Relaxed structures: Rb3IrO4

The amount of Cl in Rb3IrO4 was varied, by putting it in place of one O atom in cells of 32 and 8 atoms. In each cell the atoms and the lattice relaxed.

Rb3IrO4 (I4/mmm), spin-polarized, relaxed in HISS:
{"group": "I4/mmm", "cell": {"a": 6.503, "c": 7.494}, "sites": [["Ir", "2b", 0, 0, 0.5], ["O", "8h", 0.1983, 0.1983, 0.5], ["Rb", "2a", 0, 0, 0], ["Rb", "4d", 0, 0.5, 0.25]]}

Cl substituting for O in Rb3IrO4 (I4/mmm), 6.25% Cl, spin-polarized, relaxed in r2SCAN:
{"group": "Imm2", "cell": {"a": 9.205, "b": 14.982, "c": 9.635}, "sites": [["Cl", "2a", 0, 0, 0.7122], ["Ir", "2a", 0, 0, 0.4547], ["Ir", "2b", 0, 0.5, 0.5018], ["Ir", "4d", 0, 0.2507, 0.0025], ["O", "2a", 0, 0, 0.2656], ["O", "2b", 0, 0.5, 0.3079], ["O", "2b", 0, 0.5, 0.6948], ["O", "4c", 0.1944, 0, 0.486], ["O", "4c", 0.2005, 0.5, 0.5009], ["O", "4d", 0, 0.2477, 0.1958], ["O", "4d", 0, 0.2511, 0.8098], ["O", "8e", 0.2014, 0.2514, 0.0033], ["Rb", "2a", 0, 0, 0.0095], ["Rb", "2b", 0, 0.5, 0.0004], ["Rb", "4d", 0, 0.2299, 0.5104], ["Rb", "8e", 0.2327, 0.3675, 0.2658], ["Rb", "8e", 0.2458, 0.3741, 0.7414]]}

Cl substituting for O in Rb3IrO4 (I4/mmm), 6.25% Cl, spin-polarized, relaxed in PBEsol:
{"group": "Imm2", "cell": {"a": 9.136, "b": 14.944, "c": 9.571}, "sites": [["Cl", "2a", 0, 0, 0.2926], ["Ir", "2a", 0, 0, 0.5479], ["Ir", "2b", 0, 0.5, 0.4981], ["Ir", "4d", 0, 0.2514, 0.9961], ["O", "2a", 0, 0, 0.7388], ["O", "2b", 0, 0.5, 0.3036], ["O", "2b", 0, 0.5, 0.6935], ["O", "4c", 0.1946, 0, 0.5186], ["O", "4c", 0.2024, 0.5, 0.4991], ["O", "4d", 0, 0.2487, 0.8013], ["O", "4d", 0, 0.2506, 0.1904], ["O", "8e", 0.2031, 0.2523, 0.9953], ["Rb", "2a", 0, 0, 0.9946], ["Rb", "2b", 0, 0.5, 0.9986], ["Rb", "4d", 0, 0.2274, 0.4881], ["Rb", "8e", 0.2319, 0.3667, 0.7292], ["Rb", "8e", 0.2451, 0.3737, 0.2617]]}

Cl substituting for O in Rb3IrO4 (I4/mmm), 6.25% Cl, spin-polarized, relaxed in HSE06:
{"group": "Imm2", "cell": {"a": 9.176, "b": 15.352, "c": 9.707}, "sites": [["Cl", "2a", 0, 0, 0.7072], ["Ir", "2a", 0, 0, 0.4485], ["Ir", "2b", 0, 0.5, 0.5018], ["Ir", "4d", 0, 0.2509, 0.0037], ["O", "2a", 0, 0, 0.2612], ["O", "2b", 0, 0.5, 0.3108], ["O", "2b", 0, 0.5, 0.6917], ["O", "4c", 0.1934, 0, 0.4805], ["O", "4c", 0.1994, 0.5, 0.5006], ["O", "4d", 0, 0.2495, 0.194], ["O", "4d", 0, 0.2504, 0.8139], ["O", "8e", 0.2004, 0.2511, 0.0046], ["Rb", "2a", 0, 0, 0.006], ["Rb", "2b", 0, 0.5, 0.0012], ["Rb", "4d", 0, 0.2236, 0.514], ["Rb", "8e", 0.2317, 0.3671, 0.2705], ["Rb", "8e", 0.2459, 0.3745, 0.7394]]}

Cl substituting for O in Rb3IrO4 (I4/mmm), 6.25% Cl, spin-polarized, relaxed in HISS:
{"group": "Imm2", "cell": {"a": 9.123, "b": 15.166, "c": 9.636}, "sites": [["Cl", "2a", 0, 0, 0.2903], ["Ir", "2a", 0, 0, 0.5486], ["Ir", "2b", 0, 0.5, 0.4983], ["Ir", "4d", 0, 0.2505, 0.9972], ["O", "2a", 0, 0, 0.7361], ["O", "2b", 0, 0.5, 0.3084], ["O", "2b", 0, 0.5, 0.6892], ["O", "4c", 0.1933, 0, 0.5168], ["O", "4c", 0.1989, 0.5, 0.4995], ["O", "4d", 0, 0.2489, 0.8069], ["O", "4d", 0, 0.2504, 0.1868], ["O", "8e", 0.1999, 0.2506, 0.9961], ["Rb", "2a", 0, 0, 0.9919], ["Rb", "2b", 0, 0.5, 0.9992], ["Rb", "4d", 0, 0.2264, 0.487], ["Rb", "8e", 0.2323, 0.3672, 0.7318], ["Rb", "8e", 0.2462, 0.3746, 0.2595]]}

Cl substituting for O in Rb3IrO4 (I4/mmm), 25% Cl, spin-polarized, relaxed in r2SCAN (doubtful):
8
Lattice="-3.189 3.189 4.1904 3.189 -3.189 4.1904 3.9947 3.9947 -4.1904" pbc="T T T"
Cl 1.998 1.998 0
Rb 3.413 0.224 2.095
Rb 0.224 3.413 2.095
O 1.295 -1.071 4.19
Ir 0.536 0.536 4.19
O -1.071 1.295 4.19
O 1.835 1.835 4.19
Rb 3.754 3.754 4.19

Cl substituting for O in Rb3IrO4 (I4/mmm), 25% Cl, spin-polarized, relaxed in PBEsol:
8
Lattice="-3.1411 3.1411 4.2225 3.1411 -3.1411 4.2225 4.0294 4.0294 -4.2225" pbc="T T T"
Cl 1.992 1.992 0
Rb 3.363 0.222 2.111
Rb 0.222 3.363 2.111
O 1.314 -1.039 4.222
Ir 0.576 0.576 4.222
O -1.039 1.314 4.222
O 1.875 1.875 4.222
Rb 3.785 3.785 4.222

Cl substituting for O in Rb3IrO4 (I4/mmm), 25% Cl, spin-polarized, relaxed in HSE06:
8
Lattice="-3.1548 3.1548 4.3544 3.1548 -3.1548 4.3544 4.1864 4.1864 -4.3544" pbc="T T T"
Cl 1.988 1.988 0
Rb 3.425 0.27 2.177
Rb 0.27 3.425 2.177
O 1.345 -0.968 4.354
Ir 0.649 0.649 4.354
O -0.968 1.345 4.354
O 1.946 1.946 4.354
Rb 3.905 3.905 4.354

Cl substituting for O in Rb3IrO4 (I4/mmm), 25% Cl, spin-polarized, relaxed in HISS:
8
Lattice="-3.1411 3.1411 4.3034 3.1411 -3.1411 4.3034 4.1293 4.1293 -4.3034" pbc="T T T"
Cl 1.974 1.974 0
Rb 3.417 0.275 2.152
Rb 0.275 3.417 2.152
O 1.319 -0.983 4.303
Ir 0.622 0.622 4.303
O -0.983 1.319 4.303
O 1.911 1.911 4.303
Rb 3.853 3.853 4.303
